Relaxed surfaces of Ga2TaSbO8 (P2/c)

Miller indices refer to the conventional cell with roughly a = 4.6 Å, b = 11.2 Å, c = 5.0 Å, beta = 90.3°. A slab's termination, or an adsorbate's site, needn't be the most stable one. Unless it was free, the lattice is the bulk crystal's, which may come from another functional.

A (010) slab (4 Ga, 16 O, 2 Sb and 2 Ta atoms), relaxed in r2SCAN:
24
Lattice="4.5811 0 0 -0.0248 4.9813 0 0 0 24.7946" pbc="T T F"
O 3.462 2.685 7.463
O 1.082 4.787 7.463
Ga -0.006 1.245 8.011
Ta 2.272 3.736 8.505
O 3.344 0.337 9.041
O 1.225 2.153 9.041
O 3.322 2.874 10.213
O 1.221 4.598 10.213
Sb 2.284 1.245 10.632
Ga -0.019 3.736 11.489
O 3.534 0.373 11.805
O 1.034 2.118 11.805
O 3.522 2.864 12.99
O 1.022 4.608 12.99
Ga -0.006 1.245 13.305
Sb 2.272 3.736 14.162
O 3.335 0.383 14.582
O 1.234 2.107 14.582
O 3.331 2.828 15.754
O 1.212 4.644 15.754
Ta 2.284 1.245 16.29
Ga -0.019 3.736 16.784
O 3.475 0.194 17.331
O 1.094 2.296 17.331

A (010) slab with H added as an adsorbate (8 Ga, 1 H, 32 O, 4 Sb and 4 Ta atoms, net moment 0.8 μB), relaxed in r2SCAN with the first 30 atoms held:
49
Lattice="4.5563 4.9813 0 -4.6059 4.9813 0 0 0 24.7946" pbc="T T F"
O -1.119 2.685 6.213
O -3.499 4.787 6.213
O 1.082 4.787 6.213
O -1.144 7.666 6.213
Ga -0.006 1.245 6.761
Ga -0.031 6.227 6.761
Ta -2.309 3.736 7.255
Ta 2.272 3.736 7.255
O 1.225 2.153 7.791
O -1.262 5.319 7.791
O 3.319 5.319 7.791
O 1.2 7.135 7.791
O -1.259 2.874 8.963
O -3.36 4.598 8.963
O 1.221 4.598 8.963
O -1.283 7.855 8.963
Sb -2.322 6.227 9.382
Sb 2.26 6.227 9.382
Ga -0.019 3.736 10.239
Ga -0.043 8.717 10.239
O 1.034 2.118 10.555
O -1.071 5.354 10.555
O 3.51 5.354 10.555
O 1.009 7.099 10.555
O -1.059 2.864 11.74
O -3.559 4.608 11.74
O 1.022 4.608 11.74
O -1.084 7.845 11.74
Ga -0.006 1.245 12.055
Ga -0.031 6.227 12.055
Sb -2.343 3.688 12.898
Sb 2.275 3.746 12.929
O 1.249 2.112 13.363
O -1.228 5.385 13.404
O 3.305 5.376 13.356
O 1.166 7.029 13.389
O -3.36 4.659 14.546
O -1.236 2.797 14.557
O 1.24 4.615 14.584
O -1.325 7.903 14.619
Ta -2.166 6.141 14.961
Ta 2.222 6.261 15.069
Ga -0.032 3.748 15.551
Ga -0.042 8.785 15.586
O 1.057 7.315 16.125
O 0.983 2.265 16.237
O -1.083 5.164 16.153
O 3.52 5.303 16.161
H 0.308 1.594 16.487

A (010) slab (8 Ga, 32 O, 4 Sb and 4 Ta atoms), relaxed in HSE06+D4 with the first 30 atoms held:
48
Lattice="4.5563 4.9813 0 -4.6059 4.9813 0 0 0 24.7946" pbc="T T F"
O -1.119 2.685 6.213
O -3.499 4.787 6.213
O 1.082 4.787 6.213
O -1.144 7.666 6.213
Ga -0.006 1.245 6.761
Ga -0.031 6.227 6.761
Ta -2.309 3.736 7.255
Ta 2.272 3.736 7.255
O 1.225 2.153 7.791
O -1.262 5.319 7.791
O 3.319 5.319 7.791
O 1.2 7.135 7.791
O -1.259 2.874 8.963
O -3.36 4.598 8.963
O 1.221 4.598 8.963
O -1.283 7.855 8.963
Sb -2.322 6.227 9.382
Sb 2.26 6.227 9.382
Ga -0.019 3.736 10.239
Ga -0.043 8.717 10.239
O 1.034 2.118 10.555
O -1.071 5.354 10.555
O 3.51 5.354 10.555
O 1.009 7.099 10.555
O -1.059 2.864 11.74
O -3.559 4.608 11.74
O 1.022 4.608 11.74
O -1.084 7.845 11.74
Ga -0.006 1.245 12.055
Ga -0.031 6.227 12.055
Sb -2.309 3.736 12.891
Sb 2.272 3.736 12.891
O 1.241 2.112 13.307
O -1.278 5.36 13.307
O 3.303 5.36 13.307
O 1.216 7.094 13.307
O -1.255 2.827 14.467
O -3.363 4.645 14.467
O 1.218 4.645 14.467
O -1.28 7.808 14.467
Ta -2.322 6.227 15.001
Ta 2.26 6.227 15.001
Ga -0.019 3.736 15.481
Ga -0.043 8.717 15.481
O 1.095 2.296 16.03
O -1.132 5.176 16.03
O 3.449 5.176 16.03
O 1.07 7.277 16.03

A (010) slab with H added as an adsorbate (8 Ga, 1 H, 32 O, 4 Sb and 4 Ta atoms, net moment 1 μB), relaxed in HSE06+D4 with the first 30 atoms held:
49
Lattice="4.5563 4.9813 0 -4.6059 4.9813 0 0 0 24.7946" pbc="T T F"
O -1.119 2.685 6.213
O -3.499 4.787 6.213
O 1.082 4.787 6.213
O -1.144 7.666 6.213
Ga -0.006 1.245 6.761
Ga -0.031 6.227 6.761
Ta -2.309 3.736 7.255
Ta 2.272 3.736 7.255
O 1.225 2.153 7.791
O -1.262 5.319 7.791
O 3.319 5.319 7.791
O 1.2 7.135 7.791
O -1.259 2.874 8.963
O -3.36 4.598 8.963
O 1.221 4.598 8.963
O -1.283 7.855 8.963
Sb -2.322 6.227 9.382
Sb 2.26 6.227 9.382
Ga -0.019 3.736 10.239
Ga -0.043 8.717 10.239
O 1.034 2.118 10.555
O -1.071 5.354 10.555
O 3.51 5.354 10.555
O 1.009 7.099 10.555
O -1.059 2.864 11.74
O -3.559 4.608 11.74
O 1.022 4.608 11.74
O -1.084 7.845 11.74
Ga -0.006 1.245 12.055
Ga -0.031 6.227 12.055
Sb -2.333 3.704 12.877
Sb 2.277 3.742 12.91
O 1.244 2.12 13.334
O -1.249 5.352 13.344
O 3.294 5.378 13.313
O 1.192 7.059 13.324
O -3.345 4.612 14.43
O -1.242 2.817 14.476
O 1.23 4.652 14.521
O -1.344 7.932 14.552
Ta -2.197 6.144 14.932
Ta 2.238 6.262 15.006
Ga -0.048 3.781 15.476
Ga -0.036 8.789 15.482
O 1.065 7.317 16.038
O -1.102 5.164 16.102
O 3.538 5.321 16.072
O 0.964 2.341 16.196
H 0.311 1.668 16.467
